Relaxed point defects in V3Pd22In7 (Fmmm)

Each is one defect in a periodic cell, named by the atoms that it adds and removes. Nearby atoms may have rearranged, and its site needn't be the most stable one. Unless it was free, the lattice is the bulk crystal's, which may come from another functional.

One interstitial C atom (CIn28Pd88V12, net moment 4.2 μB), relaxed in r2SCAN with the lattice free:
129
Lattice="-0.0001 -7.9799 8.0171 0 0 16.0341 -15.8493 -15.9596 16.0342" pbc="T T T"
Pd -1.853 -1.909 1.939
Pd -1.985 -2.002 6.013
In -3.946 -3.999 6.053
Pd -3.853 -6.076 8.012
Pd -1.897 -4.035 8.012
In -7.914 -7.981 10.021
In -3.963 -7.981 10.039
Pd -1.853 -6.074 9.956
Pd -5.916 -5.988 10.01
In -3.946 -3.999 9.971
Pd -1.985 -2.002 10.011
Pd -3.942 -9.985 12.005
Pd -1.927 -7.981 11.959
Pd -3.942 -5.978 12.005
Pd -1.989 -3.991 12.02
Pd -7.914 -9.933 12.084
Pd -5.961 -7.981 12.073
In -7.914 -12.041 13.944
V -7.914 -7.981 13.944
In -3.899 -7.981 13.942
Pd -1.985 -5.981 14.03
In -11.882 -11.979 14.07
Pd -9.826 -9.91 14.068
Pd -6.002 -9.91 14.068
Pd -6.002 -6.053 14.068
In -3.946 -3.984 14.07
Pd -1.853 -1.909 14.085
Pd -11.975 -14.056 16.029
Pd -7.914 -13.969 16.029
Pd -9.817 -11.923 16.029
Pd -6.012 -11.923 16.029
V -7.914 -9.963 16.029
Pd -4.017 -9.886 16.029
C -7.914 -7.981 16.029
V -5.972 -7.981 16.029
Pd -1.984 -7.981 16.029
Pd -4.017 -6.077 16.029
Pd -1.897 -3.948 16.029
Pd -13.976 -17.868 17.973
Pd -9.913 -13.967 18.027
In -11.882 -11.979 17.988
Pd -9.826 -9.91 17.99
Pd -6.002 -9.91 17.99
Pd -6.002 -6.053 17.99
Pd -1.985 -5.981 18.028
In -3.946 -3.984 17.988
In -11.865 -15.961 18.056
In -7.914 -12.041 18.114
V -7.914 -7.981 18.114
In -3.899 -7.981 18.116
V -15.839 -15.961 18.189
Pd -11.886 -17.965 20.022
Pd -15.839 -17.918 19.989
Pd -13.902 -15.961 19.976
Pd -11.886 -13.958 20.022
Pd -9.92 -11.971 20.038
Pd -5.909 -11.971 20.038
Pd -7.914 -9.933 19.973
Pd -5.961 -7.981 19.985
Pd -1.989 -3.991 20.037
Pd -9.867 -15.961 20.09
Pd -7.914 -14.009 20.102
Pd -3.942 -9.985 20.053
Pd -1.927 -7.981 20.099
Pd -3.942 -5.978 20.053
In -15.839 -19.878 21.969
Pd -13.843 -17.961 22.047
In -15.839 -15.961 22.05
In -11.93 -15.961 21.959
Pd -13.843 -13.961 22.047
In -7.914 -11.902 21.961
Pd -5.916 -9.975 22.048
In -7.914 -7.981 22.037
In -3.963 -7.981 22.019
Pd -5.916 -5.988 22.048
Pd -9.826 -14.033 22.085
Pd -1.853 -6.074 22.102
V -15.839 -21.996 24.046
Pd -13.931 -19.994 24.046
Pd -15.839 -17.949 24.046
Pd -11.812 -17.865 24.046
Pd -13.845 -15.961 24.046
V -9.857 -15.961 24.046
Pd -11.812 -14.057 24.046
V -7.914 -13.98 24.046
Pd -9.817 -12.02 24.046
Pd -6.012 -12.02 24.046
Pd -7.914 -9.974 24.046
Pd -3.853 -9.886 24.046
Pd -5.925 -7.981 24.046
V -1.495 -7.981 24.046
Pd -13.976 -22.034 25.99
Pd -13.843 -17.961 26.045
In -15.839 -15.961 26.042
Pd -13.843 -13.961 26.045
Pd -9.826 -14.033 26.007
Pd -5.916 -9.975 26.044
In -15.839 -19.878 26.123
In -11.93 -15.961 26.133
In -7.914 -11.902 26.131
Pd -15.839 -21.984 28.006
Pd -9.867 -15.961 28.002
Pd -7.914 -14.009 27.99
Pd -13.839 -19.951 28.055
Pd -11.886 -17.965 28.07
Pd -15.839 -17.918 28.103
Pd -13.902 -15.961 28.116
Pd -11.886 -13.958 28.07
Pd -9.92 -11.971 28.055
Pd -5.909 -11.971 28.055
V -15.839 -15.961 29.903
In -15.839 -20.024 29.986
In -11.865 -15.961 30.036
In -11.882 -19.943 30.104
Pd -9.913 -17.955 30.065
Pd -13.976 -17.868 30.119
Pd -9.913 -13.967 30.065
Pd -15.839 -21.954 32.063
Pd -13.931 -19.908 32.063
V -15.839 -17.906 32.063
Pd -11.975 -17.866 32.063
V -14.333 -15.961 32.063
Pd -9.904 -15.961 32.063
In -11.882 -19.943 34.022
In -15.839 -20.024 34.14
Pd -9.913 -17.955 34.061
Pd -15.839 -21.984 36.12
Pd -13.839 -19.951 36.072
Pd -13.976 -22.033 38.136
